Relaxed surfaces of Ag2HgGeS4 (I-4)

Miller indices refer to the conventional cell with roughly a = 5.8 Å, c = 10.7 Å. A slab's termination, or an adsorbate's site, needn't be the most stable one. Unless it was free, the lattice is the bulk crystal's, which may come from another functional.

A (101) slab (6 Ag, 3 Ge, 3 Hg and 12 S atoms), relaxed in r2SCAN+rVV10 with the first 10 atoms held:
24
Lattice="5.7747 0 0 -2.8874 6.1896 0 0 0 28.9219" pbc="T T F"
S 1.289 5.335 11.506
Ag 2.887 3.496 12.308
S 1.32 1.642 13.137
Ag 0 5.917 13.585
S -1.289 3.873 14.278
Ge 0 2.149 14.862
S 4.455 0.44 15.418
Hg 2.887 4.57 16.139
S 1.289 2.641 16.614
Ag 2.887 0.802 17.416
S 0.886 4.404 7.743
Ag 2.78 5.745 8.187
Ag 2.555 2.93 8.799
S 1.701 0.606 9.264
Ge 0.002 4.935 9.717
S -1.317 3.214 10.285
Hg -0.103 1.132 11.173
S -1.534 5.103 18.185
Ag 0.22 3.405 18.875
S 4.655 1.274 19.195
Ge 2.987 5.717 19.978
Hg 2.657 1.864 20.592
S 1.646 4.125 20.735
S 1.39 0.044 21.639

A (110) slab (12 Ag, 6 Ge, 6 Hg and 24 S atoms), relaxed in r2SCAN+rVV10:
48
Lattice="8.1667 0 0 0 10.9498 0 0 0 26.65" pbc="T T F"
S 8.156 4.328 7.29
S 4.257 9.851 7.275
Ag 2.905 8.11 8.04
Hg 1.219 2.59 8.208
S 6.551 7.06 8.801
S 5.756 1.544 8.997
Ge 8.107 5.556 9.148
Ge 4.14 10.943 9.115
S 2.044 6.382 9.366
S 2.038 0.845 9.525
Ag 4.725 5.816 9.787
Ag 7.47 0.092 9.916
S 8.037 4.296 11.03
Ag 6.1 8.07 11.053
Hg 2.32 8.215 11.14
S 4.255 9.827 11.102
Hg 6.121 2.571 11.305
Ag 1.869 2.782 11.287
S 4.021 4.14 11.444
S 0.05 9.481 11.631
S 5.866 6.711 13.22
S 1.823 1.288 13.342
Ge 4.029 5.407 13.282
Ag 0.035 5.548 13.262
S 2.26 6.763 13.308
Ag 4.049 0.073 13.388
S 6.384 1.236 13.43
Ge 0.054 10.882 13.368
S 4.033 4.007 15.019
S 0.063 9.615 15.206
Hg 6.129 8.046 15.345
Ag 2.214 8.256 15.363
Hg 1.764 2.74 15.51
S 7.995 4.352 15.548
Ag 6.15 2.595 15.597
S 4.213 9.771 15.62
Ag 4.78 5.567 16.734
Ag 7.525 0.341 16.863
S 2.045 6.32 17.125
S 2.039 0.907 17.284
Ge 4.143 0.081 17.503
Ge 8.11 5.468 17.535
S 6.494 7.019 17.653
S 5.699 1.585 17.849
Hg 2.864 8.065 18.442
Ag 1.179 2.635 18.61
S 7.993 4.376 19.375
S 4.094 9.803 19.36

A (101) slab (12 Ag, 6 Ge, 6 Hg and 24 S atoms), relaxed in r2SCAN+rVV10 with the first 22 atoms held:
48
Lattice="5.7747 0 0 0 12.3793 0 0 0 29.7237" pbc="T T F"
S 1.289 5.335 11.506
S 4.176 11.525 11.506
Ag 2.887 3.496 12.308
Ag 0 9.685 12.308
S 1.32 1.642 13.137
S 4.208 7.832 13.137
Ag 0 5.917 13.585
Ag 2.887 12.107 13.585
S 4.486 3.873 14.278
S 1.598 10.062 14.278
Ge 0 2.149 14.862
Ge 2.887 8.339 14.862
S 4.455 0.44 15.418
S 1.567 6.629 15.418
Hg 2.887 4.57 16.139
Hg 0 10.76 16.139
S 1.289 2.641 16.614
S 4.176 8.831 16.614
Ag 2.887 0.802 17.416
Ag 0 6.992 17.416
S 4.208 5.138 18.245
S 1.32 11.328 18.245
S 1.07 4.147 7.838
S 3.916 10.214 7.887
Ag 0.037 11.574 8.208
Ag 2.806 3.056 8.995
S 4.524 6.42 8.982
S 1.869 0.412 9.104
Ag 5.538 8.687 9.072
Ge 0.105 4.773 9.639
Ge 2.939 10.907 9.734
S 4.613 3.095 10.53
S 1.674 9.225 10.483
Hg 0.105 0.947 10.83
Hg 3.04 7.016 10.831
Ag 0.172 3.373 18.704
Ag 3.12 9.655 18.757
S 4.585 1.24 19.268
S 1.773 7.463 19.28
Ge 2.916 5.625 19.98
Ge 0.014 11.841 19.976
Hg 2.619 1.909 20.551
S 1.48 4.091 20.717
Hg 5.731 7.146 20.738
S 4.794 9.978 20.65
Ag 2.846 11.044 21.412
S 1.113 0.226 21.778
S 3.925 6.204 21.869

A (103) slab (8 Ag, 4 Ge, 4 Hg and 16 S atoms), relaxed in r2SCAN+rVV10 with the first 13 atoms held:
32
Lattice="5.7747 0 0 -2.8874 10.2473 0 0 0 28.284" pbc="T T F"
Hg 2.887 4.388 11.828
S 1.567 6.532 12.229
Ge 2.887 8.291 12.599
S 1.598 10.076 12.953
Ag 0 1.947 13.371
S 4.208 3.83 13.937
Ag 0 5.85 14.142
S -1.598 7.844 14.364
Hg 0 9.754 14.913
S 1.567 1.651 15.314
Ge 2.887 3.41 15.685
S 1.598 5.195 16.038
Ag 2.887 7.313 16.456
S 0.975 3.349 7.647
Ag 2.744 1.814 8.202
Ag 2.747 4.585 8.681
S 4.671 0.925 9.222
Ge -0.042 2.828 9.568
S -1.08 4.813 10.041
S -1.946 8.805 10.674
Ag -0.238 7.168 10.799
Ag 2.848 0.219 10.901
S 1.349 2.437 11.31
S 1.36 9.24 17.031
Ag -0.045 1.164 17.231
Hg -0.409 5.113 17.495
S 4.024 3.028 17.573
S -1.429 7.115 18.536
Ge -0.011 8.819 18.721
S 1.771 0.521 19.095
Hg 2.858 9.624 20.055
S 1.022 8.332 20.63

A (100) slab (8 Ag, 4 Ge, 4 Hg and 16 S atoms), relaxed in r2SCAN+rVV10:
32
Lattice="5.7747 0 0 0 10.9498 0 0 0 25.7025" pbc="T T F"
S 1.863 1.364 6.986
S 3.994 9.588 7.041
Ge 2.89 10.875 8.334
Hg 0.038 1.651 8.371
Ag 5.572 8.927 8.672
Ag 2.901 5.378 9.7
S 3.993 1.332 9.816
S 1.634 9.814 9.905
S 0.962 4.079 10.03
S 4.701 6.872 10.057
Ag 5.671 0.123 11.309
Ag 2.78 2.958 11.406
Hg 2.921 8.175 11.367
Ge 0.026 5.487 11.461
S 4.427 4.281 12.75
S 1.323 6.765 12.772
S 1.564 1.29 12.93
S 4.236 9.756 12.953
Ge 2.862 0.012 14.241
Hg 5.742 2.7 14.335
Ag 0.108 8.433 14.297
Ag 2.991 5.598 14.393
S 3.961 1.397 15.646
S 1.925 9.554 15.673
S 1.253 4.339 15.797
S 4.669 6.807 15.886
Ag 5.761 10.853 16.003
Ag 3.09 3.452 17.03
Hg 2.849 7.126 17.332
Ge 5.772 5.4 17.369
S 4.668 4.113 18.661
S 1.024 6.839 18.717
